Relaxed point defects in Mg3Si2Al6C8 (P21/c)

Each is one defect in a periodic cell, named by the atoms that it adds and removes. Nearby atoms may have rearranged, and its site needn't be the most stable one. Unless it was free, the lattice is the bulk crystal's, which may come from another functional.

One C vacancy (Al48C63Mg24Si16, charge -4), loosely relaxed in r2SCAN:
151
Lattice="0.0022 6.6266 -5.7066 0.0022 -6.6266 -5.7066 -22.3022 0 -0.0303" pbc="T T T"
Mg -22.214 0.789 -10.176
Mg -14.073 0.832 -10.008
Mg -8.239 0.818 -9.942
Al -20.133 -0.973 -9.152
Si -20.168 2.581 -9.159
C -1.701 -0.942 -9.065
C -18.09 -0.797 -9.054
C -12.462 -0.84 -9.052
C -6.723 2.395 -9.06
C -18.252 2.484 -9.079
Si -16.188 -0.763 -9.024
Al -10.271 -0.837 -9.044
Al -3.917 -0.806 -8.978
Al -16.221 2.446 -9.012
C -12.476 2.493 -9.046
Al -10.27 2.489 -9.04
Al -3.888 2.453 -8.962
C -6.75 -0.747 -8.939
C -1.685 2.595 -8.934
C -15.445 0.762 -8.184
C -20.816 -2.573 -8.098
Al -17.98 -2.478 -8.112
Al -12.023 -2.489 -8.097
C -9.774 -2.486 -8.088
Al -6.091 -2.479 -8.088
C -15.681 -2.403 -8.063
Al -12.017 0.825 -8.099
C -9.822 0.827 -8.091
Si -6.081 0.83 -8.054
C -4.091 -2.471 -8.019
Si -2.187 -2.478 -7.999
Al -18.495 0.834 -8
C -4.205 0.822 -8.028
Al -1.881 0.804 -8.021
Si -20.977 0.863 -7.938
Mg -22.25 -4.174 -7.195
Mg -14.135 -4.117 -7.194
Mg -14.058 2.469 -7.152
Mg -22.262 2.84 -7.154
Mg -8.212 -4.141 -7.112
Mg -22.19 -1.154 -7.054
Mg -14.067 -0.807 -7.147
Mg -8.234 -0.795 -7.134
Mg -8.226 2.467 -7.113
Al -16.198 -5.804 -6.299
Si -20.103 -5.767 -6.17
C -18.206 -5.784 -6.211
C -12.501 -5.798 -6.178
Al -10.262 -5.797 -6.182
C -6.701 -5.737 -6.201
Al -20.115 -2.593 -6.216
C -12.473 -2.483 -6.199
Al -10.271 -2.482 -6.19
C -18.095 -2.429 -6.194
Si -16.208 -2.375 -6.154
C -1.574 -2.418 -6.189
C -18.041 0.846 -6.196
Al -16.173 0.836 -6.212
C -12.451 0.826 -6.186
Al -10.283 0.829 -6.18
C -6.733 0.888 -6.204
C -18.1 4.108 -6.195
Si -16.211 4.073 -6.189
C -12.453 4.147 -6.199
Al -10.268 4.144 -6.189
Al -20.135 4.24 -6.194
C -1.553 4.199 -6.208
C -1.638 -5.889 -6.094
Al -3.926 -5.817 -6.142
C -6.611 -2.572 -6.08
Al -4.327 -2.508 -6.115
Al -3.865 0.803 -6.145
C -6.608 4.053 -6.076
Al -4.341 4.106 -6.117
C -1.681 0.73 -6.028
Al -18.664 -0.694 -5.351
C -20.748 5.915 -5.37
C -20.748 -4.225 -5.279
Al -17.961 -4.114 -5.273
C -15.675 -4.058 -5.323
Al -18.658 2.373 -5.329
C -15.426 2.576 -5.326
Al -18.023 5.798 -5.266
Si -6.091 -4.209 -5.176
C -4.19 -4.178 -5.169
Al -12.029 -4.136 -5.249
C -9.801 -4.138 -5.239
Al -2.128 -4.093 -5.203
C -20.742 -1.041 -5.195
C -15.469 -0.899 -5.191
C -4.073 -0.856 -5.18
Si -2.148 -0.879 -5.158
Al -12.032 -0.834 -5.236
C -9.778 -0.831 -5.236
Al -6.093 -0.774 -5.179
Mg -21.687 0.851 -5.242
Si -6.093 2.406 -5.187
C -4.195 2.445 -5.175
Al -12.029 2.491 -5.235
C -9.798 2.489 -5.231
Al -2.108 2.499 -5.159
C -15.671 5.741 -5.22
Si -2.152 5.718 -5.229
Al -12.026 5.796 -5.25
C -9.779 5.8 -5.241
C -4.063 5.771 -5.195
C -20.712 2.722 -5.059
Al -6.086 5.847 -5.145
Mg -14.1 -2.488 -4.291
Mg -8.224 -2.501 -4.28
Mg -22.257 -2.425 -4.275
Mg -14.077 0.826 -4.309
Mg -8.243 0.825 -4.252
Mg -14.099 4.137 -4.322
Mg -8.22 4.134 -4.271
Mg -22.288 4.09 -4.227
Al -16.257 2.443 -3.486
C -18.122 -0.811 -3.411
Si -16.236 -0.817 -3.408
C -18.262 2.509 -3.379
C -1.668 -0.94 -3.312
Al -20.212 -0.823 -3.336
C -12.451 -0.83 -3.33
Al -10.271 -0.832 -3.329
Al -4.123 -0.835 -3.267
C -6.703 2.404 -3.347
C -12.476 2.484 -3.327
Al -10.272 2.486 -3.325
Al -3.959 2.491 -3.266
Si -20.191 2.559 -3.294
C -6.681 -0.753 -3.228
C -1.691 2.592 -3.193
C -15.567 0.758 -2.507
C -20.735 -2.501 -2.42
Al -18.198 -2.465 -2.418
Al -12.019 -2.483 -2.389
C -9.766 -2.49 -2.383
Al -6.1 -2.53 -2.374
C -15.65 -2.424 -2.357
Al -18.335 0.838 -2.434
Al -12.032 0.828 -2.375
C -9.804 0.828 -2.378
Al -2.086 0.798 -2.399
C -4.097 -2.5 -2.311
Si -2.199 -2.449 -2.318
Si -6.087 0.85 -2.34
C -4.198 0.834 -2.329
C -20.635 0.917 -2.315
Mg -14.113 -0.846 -1.487
Mg -22.254 -0.769 -1.449
Mg -8.213 -0.808 -1.417

One C vacancy (Al48C63Mg24Si16, charge +2), loosely relaxed in r2SCAN:
151
Lattice="0.0022 6.6266 -5.7066 0.0022 -6.6266 -5.7066 -22.3022 0 -0.0303" pbc="T T T"
Mg -14.092 0.808 -9.966
Mg -8.208 0.828 -9.998
Mg -0.011 0.81 -10.028
Si -16.233 -0.882 -9.1
C -1.525 -0.905 -9.082
Al -20.182 -0.78 -9.061
C -18.122 -0.847 -9.096
Si -20.159 2.429 -9.088
C -6.708 2.414 -9.082
C -18.253 2.464 -9.093
Al -16.227 2.532 -9.081
Al -10.261 -0.85 -9.04
C -12.493 -0.824 -9.001
C -6.621 -0.752 -8.967
Al -4.264 -0.813 -9.004
C -12.52 2.478 -8.999
Al -10.251 2.501 -9.038
Al -3.911 2.5 -9.004
C -1.629 2.571 -8.961
C -20.669 -2.57 -8.188
C -15.665 0.745 -8.188
Al -18.388 -2.496 -8.144
Al -12.024 -2.516 -8.123
C -9.779 -2.503 -8.105
Al -6.068 -2.545 -8.093
C -4.044 -2.466 -8.056
C -15.617 -2.422 -8.075
Si -2.141 -2.428 -8.061
Al -18.049 0.813 -8.142
Al -11.961 0.83 -8.077
C -9.83 0.825 -8.102
Al -2.123 0.779 -8.09
C -20.771 0.906 -8.068
Si -6.079 0.878 -8.065
C -4.183 0.85 -8.055
Mg -14.148 -0.946 -7.259
Mg -0.011 -4.121 -7.173
Mg -8.136 -0.895 -7.173
Mg -0.012 2.503 -7.175
Mg -14.172 2.646 -7.232
Mg -8.153 2.55 -7.152
Mg -8.208 -4.156 -7.12
Mg -14.125 -4.15 -7.122
Mg -22.296 -0.805 -7.122
C -18.259 -5.779 -6.24
Al -16.229 -5.843 -6.192
C -12.519 -5.8 -6.191
Al -10.267 -5.802 -6.185
Si -20.162 -5.742 -6.237
C -6.701 -5.722 -6.227
Al -20.183 -2.531 -6.209
C -18.125 -2.461 -6.239
C -12.486 -2.477 -6.206
Al -10.269 -2.507 -6.21
Al -4.258 -2.498 -6.151
Si -16.238 -2.44 -6.233
C -1.526 -2.407 -6.23
C -18.249 0.846 -6.241
Al -16.197 0.789 -6.214
Al -10.017 0.825 -6.196
Al -3.904 0.816 -6.154
Si -20.158 0.883 -6.237
C -6.719 0.902 -6.23
Al -20.186 4.092 -6.209
C -12.484 4.127 -6.206
Al -4.262 4.127 -6.151
C -18.125 4.16 -6.238
Si -16.239 4.201 -6.228
Al -10.265 4.164 -6.209
C -1.526 4.22 -6.23
C -1.629 -5.882 -6.106
Al -3.908 -5.81 -6.149
C -6.626 -2.564 -6.114
C -1.629 0.744 -6.11
C -6.621 4.06 -6.113
Al -18.06 -4.126 -5.293
C -15.683 -4.054 -5.335
Al -18.398 -0.812 -5.292
Al -11.961 -0.817 -5.273
C -9.81 -0.838 -5.257
C -20.671 -0.741 -5.335
Al -18.067 2.493 -5.294
Al -11.957 2.472 -5.265
C -9.831 2.49 -5.257
C -15.659 2.566 -5.336
Al -18.405 5.812 -5.292
C -20.672 5.884 -5.336
C -20.771 -4.218 -5.214
Al -12.028 -4.154 -5.225
Si -6.073 -4.192 -5.211
C -4.181 -4.16 -5.201
C -9.825 -4.143 -5.234
Al -2.123 -4.09 -5.234
C -15.586 -0.892 -5.218
Si -2.142 -0.884 -5.209
Al -6.078 -0.78 -5.235
C -4.046 -0.846 -5.204
C -20.769 2.407 -5.214
Si -6.073 2.432 -5.211
C -4.179 2.464 -5.204
Al -2.121 2.536 -5.237
C -15.597 5.72 -5.215
Si -2.143 5.742 -5.207
Al -12.036 5.804 -5.229
C -9.8 5.797 -5.233
Al -6.079 5.846 -5.237
C -4.047 5.779 -5.202
Mg -22.295 -2.505 -4.269
Mg -8.191 -2.529 -4.293
Mg -14.086 -2.441 -4.347
Mg -0.011 0.809 -4.32
Mg -22.296 4.122 -4.268
Mg -14.095 4.095 -4.349
Mg -8.183 4.148 -4.29
Mg -14.164 0.806 -4.151
Mg -8.143 0.819 -4.198
C -18.124 -0.85 -3.389
Si -16.238 -0.882 -3.373
C -1.527 -0.905 -3.377
Al -20.183 -0.779 -3.355
C -12.492 -0.795 -3.384
Si -20.162 2.429 -3.38
C -12.523 2.447 -3.384
C -6.699 2.409 -3.375
C -18.258 2.464 -3.387
Al -16.237 2.535 -3.356
Al -10.251 -0.82 -3.341
Al -4.257 -0.809 -3.3
C -6.615 -0.741 -3.258
Al -10.235 2.469 -3.338
Al -3.906 2.498 -3.301
C -1.629 2.571 -3.257
C -20.671 -2.571 -2.482
C -15.699 0.747 -2.465
Al -18.395 -2.5 -2.437
Al -12.022 -2.464 -2.415
C -9.781 -2.471 -2.399
Al -6.072 -2.52 -2.386
C -15.608 -2.404 -2.363
Si -2.144 -2.428 -2.355
Al -18.04 0.813 -2.436
Al -12.011 0.831 -2.386
C -9.797 0.824 -2.384
Al -2.121 0.78 -2.38
C -20.777 0.906 -2.361
C -4.047 -2.462 -2.35
Si -6.061 0.882 -2.348
C -4.174 0.851 -2.346
Mg -22.298 -0.806 -1.415
Mg -14.109 -0.807 -1.438
Mg -8.194 -0.799 -1.44

One C vacancy (Al48C63Mg24Si16, charge -2), relaxed in r2SCAN:
151
Lattice="0.0022 6.6266 -5.7066 0.0022 -6.6266 -5.7066 -22.3022 0 -0.0303" pbc="T T T"
Mg -22.29 0.825 -10.059
Mg -14.085 0.819 -9.992
Mg -8.244 0.831 -9.971
C -18.097 -0.871 -9.244
Al -20.14 -0.771 -9.159
Si -16.188 -0.865 -9.116
C -1.554 -0.913 -9.08
C -6.706 2.408 -9.085
C -12.449 -0.829 -9.039
Al -10.27 -0.833 -9.047
Al -4.301 -0.816 -9.003
C -6.614 -0.745 -8.966
Si -20.143 2.508 -9.033
C -12.487 2.482 -9.047
Al -10.268 2.488 -9.042
Al -3.914 2.494 -9.011
C -18.249 2.559 -8.999
Al -16.215 2.553 -9.032
C -1.675 2.559 -8.97
C -20.667 -2.565 -8.219
Al -18.351 -2.497 -8.204
Al -18.043 0.797 -8.184
C -15.687 0.753 -8.176
Al -12.021 -2.484 -8.088
C -9.76 -2.483 -8.09
Al -6.109 -2.535 -8.094
C -4.066 -2.465 -8.053
C -15.606 -2.416 -8.082
Si -2.159 -2.43 -8.059
Al -12.01 0.829 -8.097
C -9.787 0.829 -8.096
C -4.194 0.848 -8.058
Al -2.135 0.768 -8.093
C -20.745 0.898 -8.073
Si -6.088 0.883 -8.064
Al -18.122 4.154 -7.663
Mg -22.281 -4.124 -7.222
Mg -14.109 -4.126 -7.16
Mg -22.248 -0.823 -7.158
Mg -14.087 -0.821 -7.172
Mg -8.234 -0.802 -7.156
Mg -0.006 2.498 -7.174
Mg -8.245 -4.151 -7.119
Mg -14.064 2.506 -7.129
Mg -8.247 2.482 -7.119
C -18.118 -2.465 -6.273
Si -20.152 -5.753 -6.209
Al -16.222 -5.839 -6.2
C -12.486 -5.794 -6.195
Al -10.27 -5.8 -6.188
Al -3.921 -5.812 -6.156
C -18.258 -5.712 -6.238
C -6.707 -5.725 -6.232
Al -20.151 -2.533 -6.232
C -12.48 -2.483 -6.19
Al -10.267 -2.479 -6.189
Al -4.326 -2.501 -6.152
Si -16.227 -2.437 -6.244
C -1.532 -2.406 -6.236
C -18.245 0.784 -6.247
Al -16.217 0.81 -6.186
C -12.472 0.827 -6.197
Al -10.27 0.827 -6.188
Al -3.928 0.814 -6.155
Si -20.146 0.856 -6.229
C -6.705 0.906 -6.231
Al -20.238 4.114 -6.25
C -12.446 4.144 -6.196
Al -10.281 4.15 -6.197
Al -4.247 4.125 -6.153
Si -16.146 4.169 -6.184
C -1.586 4.215 -6.229
C -1.67 -5.883 -6.115
C -6.61 -2.57 -6.11
C -1.656 0.734 -6.116
C -6.623 4.055 -6.112
Al -18.133 2.62 -5.53
Al -18.247 5.684 -5.55
C -15.679 -4.049 -5.321
C -20.671 -0.77 -5.315
C -15.458 2.531 -5.302
C -20.842 5.914 -5.338
C -20.766 -4.199 -5.203
Si -6.089 -4.202 -5.208
C -4.193 -4.163 -5.207
Al -18.047 -4.092 -5.236
Al -12.024 -4.142 -5.247
C -9.798 -4.139 -5.241
Al -2.134 -4.09 -5.247
C -15.602 -0.907 -5.214
C -4.065 -0.852 -5.21
Si -2.158 -0.888 -5.219
Al -18.347 -0.846 -5.245
Al -12.034 -0.825 -5.248
C -9.764 -0.827 -5.242
Al -6.107 -0.776 -5.233
C -20.871 2.37 -5.214
Si -6.086 2.436 -5.213
Al -12.019 2.483 -5.24
C -9.795 2.49 -5.241
C -4.19 2.461 -5.201
Al -2.121 2.521 -5.228
Si -2.16 5.745 -5.206
C -15.459 5.757 -5.179
Al -12.038 5.803 -5.244
C -9.765 5.8 -5.242
Al -6.103 5.839 -5.242
C -4.067 5.781 -5.201
Mg -22.282 -2.501 -4.288
Mg -14.088 -2.481 -4.324
Mg -8.231 -2.506 -4.294
Mg -22.267 0.747 -4.345
Mg -14.089 0.833 -4.301
Mg -8.249 0.84 -4.267
Mg -22.279 4.147 -4.292
Mg -14.042 4.131 -4.304
Mg -8.239 4.117 -4.308
C -18.251 2.486 -3.527
Si -16.217 -0.886 -3.358
C -1.566 -0.902 -3.386
Si -20.163 2.422 -3.426
C -6.707 2.408 -3.379
Al -16.212 2.516 -3.434
Al -20.127 -0.877 -3.288
C -18.108 -0.915 -3.312
C -12.468 -0.82 -3.343
Al -10.275 -0.829 -3.342
Al -4.283 -0.815 -3.303
C -6.618 -0.746 -3.257
C -12.468 2.49 -3.33
Al -10.271 2.49 -3.331
Al -3.929 2.499 -3.297
C -1.661 2.573 -3.248
C -20.896 -2.577 -2.485
Al -18.047 0.839 -2.47
C -15.689 0.751 -2.472
Al -12.037 -2.482 -2.398
C -9.769 -2.482 -2.394
Al -6.1 -2.535 -2.377
C -4.066 -2.468 -2.356
C -15.533 -2.409 -2.366
Si -2.16 -2.433 -2.363
Al -12.018 0.833 -2.389
C -9.792 0.827 -2.387
C -4.196 0.848 -2.352
Al -2.136 0.782 -2.387
C -20.75 0.895 -2.363
Si -6.09 0.879 -2.359
Mg -22.295 -0.837 -1.432
Mg -14.078 -0.824 -1.447
Mg -8.238 -0.805 -1.449

One C vacancy (Al48C63Mg24Si16, charge -3, atomic moments summing to 0.5 μB), loosely relaxed in r2SCAN:
151
Lattice="0.0022 6.6266 -5.7066 0.0022 -6.6266 -5.7066 -22.3022 0 -0.0303" pbc="T T T"
Mg -22.268 0.791 -10.116
Mg -14.056 0.826 -10.009
Mg -8.236 0.819 -9.947
Al -20.097 -0.998 -9.126
C -1.678 -0.924 -9.061
C -18.069 -0.821 -9.066
C -12.467 -0.838 -9.059
Al -10.269 -0.838 -9.052
C -6.709 2.393 -9.063
C -18.219 2.508 -9.084
C -12.481 2.492 -9.051
Si -20.121 2.618 -9.102
Si -16.17 -0.782 -9.03
Al -3.968 -0.814 -8.986
Al -16.189 2.457 -9.031
Al -10.267 2.489 -9.046
Al -3.915 2.464 -8.973
C -6.726 -0.745 -8.943
C -1.669 2.58 -8.935
C -15.461 0.759 -8.191
C -20.823 -2.596 -8.09
Al -17.967 -2.494 -8.111
Al -12.019 -2.487 -8.103
C -9.773 -2.485 -8.095
Al -6.093 -2.485 -8.091
C -15.682 -2.411 -8.066
Al -18.367 0.834 -8.064
Al -12.01 0.824 -8.105
C -9.816 0.827 -8.099
Si -6.077 0.833 -8.054
C -4.086 -2.472 -8.023
Si -2.183 -2.475 -8.007
C -4.187 0.825 -8.027
Al -1.999 0.806 -8.014
Si -20.855 0.849 -7.827
Mg -22.277 -4.179 -7.19
Mg -14.124 -4.111 -7.199
Mg -8.214 -4.142 -7.116
Mg -22.229 -1.12 -7.056
Mg -14.055 -0.805 -7.147
Mg -8.232 -0.796 -7.143
Mg -14.04 2.464 -7.147
Mg -8.226 2.466 -7.119
Mg -22.283 2.799 -7.131
Al -16.19 -5.798 -6.305
C -18.216 -5.785 -6.201
C -12.505 -5.798 -6.184
Al -10.26 -5.796 -6.186
C -6.701 -5.736 -6.206
Al -20.129 -2.6 -6.196
C -12.475 -2.482 -6.205
Al -10.267 -2.482 -6.197
C -18.103 -2.428 -6.196
Si -16.207 -2.372 -6.158
C -1.575 -2.421 -6.191
C -18.061 0.85 -6.223
Al -16.175 0.838 -6.218
C -12.451 0.826 -6.193
Al -10.277 0.829 -6.187
C -6.721 0.89 -6.209
C -18.105 4.108 -6.194
Si -16.205 4.068 -6.185
C -12.458 4.145 -6.206
Al -10.264 4.144 -6.197
C -1.557 4.202 -6.207
Al -20.141 4.253 -6.188
C -1.642 -5.886 -6.102
Si -20.117 -5.772 -6.131
Al -3.931 -5.815 -6.147
C -6.611 -2.573 -6.087
Al -4.329 -2.509 -6.121
Al -3.897 0.804 -6.129
C -6.609 4.056 -6.083
Al -4.34 4.111 -6.123
C -1.684 0.734 -6.031
Al -18.67 -0.691 -5.364
Al -17.943 -4.11 -5.277
C -15.673 -4.054 -5.332
Al -12.026 -4.136 -5.254
Al -18.671 2.373 -5.34
C -15.43 2.57 -5.333
Al -17.975 5.793 -5.269
Al -12.023 5.796 -5.258
C -20.78 5.919 -5.316
C -20.766 -4.236 -5.207
Si -6.091 -4.209 -5.184
C -4.191 -4.177 -5.176
C -9.8 -4.137 -5.244
Al -2.135 -4.096 -5.206
C -20.752 -1.003 -5.216
C -15.478 -0.892 -5.2
C -4.076 -0.86 -5.181
Si -2.158 -0.884 -5.161
Al -12.021 -0.832 -5.243
C -9.776 -0.831 -5.241
Al -6.098 -0.779 -5.187
Si -6.095 2.413 -5.19
Al -12.017 2.49 -5.241
C -9.796 2.489 -5.237
C -4.2 2.452 -5.176
Al -2.128 2.51 -5.165
C -15.674 5.738 -5.227
Si -2.155 5.726 -5.23
C -9.777 5.799 -5.247
Al -6.089 5.847 -5.158
C -4.063 5.773 -5.199
C -20.737 2.689 -5.084
Mg -21.85 0.835 -5.006
Mg -14.081 -2.474 -4.307
Mg -8.225 -2.5 -4.287
Mg -22.263 -2.444 -4.269
Mg -14.066 0.83 -4.316
Mg -8.244 0.827 -4.254
Mg -14.078 4.125 -4.332
Mg -8.222 4.13 -4.28
Mg -22.292 4.108 -4.235
Al -16.256 2.438 -3.492
C -18.124 -0.801 -3.42
Si -16.233 -0.799 -3.42
C -6.702 2.405 -3.352
C -18.27 2.501 -3.388
C -1.651 -0.94 -3.322
Al -20.198 -0.831 -3.327
C -12.457 -0.83 -3.337
Al -10.269 -0.831 -3.333
Al -4.155 -0.835 -3.27
Si -20.194 2.543 -3.289
C -12.477 2.485 -3.335
Al -10.27 2.486 -3.329
Al -3.968 2.491 -3.269
C -6.672 -0.753 -3.233
C -1.683 2.588 -3.203
C -15.572 0.763 -2.512
C -20.762 -2.484 -2.41
Al -12.015 -2.484 -2.396
C -9.766 -2.489 -2.39
Al -6.103 -2.531 -2.377
Al -18.095 -2.449 -2.415
C -15.669 -2.415 -2.361
Al -18.335 0.839 -2.425
Al -12.03 0.829 -2.38
C -9.803 0.828 -2.383
Al -2.099 0.793 -2.404
C -4.09 -2.497 -2.316
Si -2.191 -2.451 -2.322
C -4.199 0.834 -2.334
C -20.651 0.909 -2.301
Si -6.089 0.853 -2.343
Mg -14.107 -0.845 -1.495
Mg -22.27 -0.775 -1.439
Mg -8.214 -0.807 -1.423

One C vacancy (Al48C63Mg24Si16, charge +1, atomic moments summing to 0.3 μB), loosely relaxed in r2SCAN:
151
Lattice="0.0022 6.6266 -5.7066 0.0022 -6.6266 -5.7066 -22.3022 0 -0.0303" pbc="T T T"
Mg -8.215 0.833 -9.982
Mg -0.013 0.809 -10.026
Mg -14.061 0.812 -9.936
Si -16.24 -0.883 -9.103
C -1.521 -0.905 -9.084
Al -20.184 -0.773 -9.058
C -18.132 -0.849 -9.097
Si -20.163 2.427 -9.085
C -6.692 2.415 -9.086
C -18.26 2.467 -9.094
Al -16.223 2.544 -9.085
C -12.484 -0.806 -8.986
Al -10.251 -0.832 -9.035
C -6.602 -0.752 -8.966
Al -4.282 -0.815 -9.005
C -12.492 2.461 -8.987
Al -10.248 2.483 -9.032
Al -3.922 2.5 -9.006
C -1.627 2.572 -8.962
C -20.676 -2.567 -8.188
C -15.708 0.748 -8.199
Al -18.397 -2.496 -8.145
Al -12.014 -2.505 -8.119
C -9.782 -2.502 -8.108
Al -6.071 -2.548 -8.095
C -4.04 -2.465 -8.057
C -15.62 -2.415 -8.07
Si -2.141 -2.427 -8.063
Al -18.011 0.815 -8.146
C -9.747 0.825 -8.108
C -4.176 0.848 -8.058
Al -2.126 0.779 -8.091
C -20.786 0.908 -8.066
Si -6.071 0.882 -8.064
Al -11.96 0.824 -7.99
Mg -0.011 -4.117 -7.173
Mg -14.158 -0.91 -7.246
Mg -8.14 -0.88 -7.169
Mg -0.014 2.503 -7.174
Mg -14.171 2.605 -7.196
Mg -8.222 -4.162 -7.129
Mg -14.111 -4.145 -7.121
Mg -22.297 -0.802 -7.123
Mg -8.178 2.524 -7.146
C -18.262 -5.777 -6.24
Al -16.223 -5.839 -6.188
C -12.517 -5.798 -6.192
Al -10.269 -5.806 -6.191
Si -20.167 -5.74 -6.238
C -6.699 -5.724 -6.228
Al -20.185 -2.525 -6.207
C -18.134 -2.461 -6.24
C -12.472 -2.462 -6.198
Al -10.253 -2.499 -6.201
Al -4.271 -2.5 -6.153
Si -16.245 -2.439 -6.231
C -1.523 -2.408 -6.23
Al -16.199 0.792 -6.211
Al -10.044 0.792 -6.194
Al -3.92 0.814 -6.153
Si -20.159 0.887 -6.237
C -18.257 0.853 -6.245
C -6.692 0.903 -6.231
Al -20.188 4.09 -6.207
C -12.48 4.129 -6.201
Al -10.28 4.146 -6.199
Al -4.272 4.127 -6.151
C -18.139 4.168 -6.241
Si -16.25 4.21 -6.226
C -1.523 4.219 -6.23
C -1.628 -5.883 -6.106
Al -3.91 -5.813 -6.149
C -6.606 -2.569 -6.118
C -1.63 0.743 -6.11
C -6.613 4.057 -6.113
Al -18.066 -4.125 -5.293
C -15.686 -4.049 -5.337
Al -18.378 -0.807 -5.293
Al -11.944 -0.757 -5.318
C -20.679 -0.737 -5.335
Al -11.997 2.405 -5.307
Al -18.028 2.501 -5.293
C -9.803 2.478 -5.262
C -15.722 2.585 -5.326
Al -18.412 5.816 -5.292
C -20.678 5.887 -5.335
C -20.775 -4.216 -5.213
Al -12.012 -4.15 -5.221
C -9.822 -4.151 -5.237
Si -6.071 -4.194 -5.214
C -4.175 -4.162 -5.204
Al -2.125 -4.09 -5.233
C -15.62 -0.901 -5.213
C -9.695 -0.866 -5.241
Si -2.143 -0.884 -5.209
Al -6.078 -0.782 -5.234
C -4.043 -0.85 -5.203
C -20.783 2.409 -5.213
Si -6.07 2.429 -5.212
C -4.175 2.465 -5.203
Al -2.124 2.534 -5.237
C -15.602 5.723 -5.213
Si -2.144 5.741 -5.207
Al -12.027 5.806 -5.222
C -9.804 5.792 -5.236
Al -6.085 5.845 -5.238
C -4.046 5.777 -5.202
Mg -14.059 -2.413 -4.358
Mg -14.084 4.085 -4.355
Mg -22.296 -2.504 -4.268
Mg -8.2 -2.517 -4.303
Mg -0.013 0.809 -4.322
Mg -22.297 4.122 -4.269
Mg -8.202 4.13 -4.299
Mg -14.169 0.815 -4.2
Mg -8.162 0.812 -4.215
Si -16.243 -0.884 -3.372
C -1.526 -0.905 -3.377
Al -20.184 -0.775 -3.359
C -18.132 -0.848 -3.385
C -12.481 -0.792 -3.411
Al -10.243 -0.83 -3.356
Si -20.167 2.43 -3.382
C -6.693 2.405 -3.377
C -18.268 2.464 -3.386
C -12.513 2.453 -3.391
Al -10.255 2.472 -3.358
Al -4.27 -0.812 -3.298
C -6.601 -0.742 -3.254
Al -16.241 2.543 -3.349
Al -3.91 2.498 -3.3
C -1.629 2.571 -3.256
C -20.678 -2.569 -2.482
C -15.705 0.749 -2.468
Al -18.403 -2.499 -2.437
Al -12.016 -2.465 -2.418
C -9.788 -2.478 -2.392
Al -6.078 -2.524 -2.385
C -15.611 -2.402 -2.358
Si -2.144 -2.429 -2.355
Al -18.033 0.815 -2.435
Al -12.012 0.827 -2.396
C -9.804 0.823 -2.392
Al -2.122 0.779 -2.38
C -20.785 0.907 -2.36
C -4.045 -2.463 -2.348
Si -6.064 0.879 -2.349
C -4.172 0.85 -2.347
Mg -22.298 -0.807 -1.417
Mg -14.104 -0.81 -1.432
Mg -8.213 -0.811 -1.441
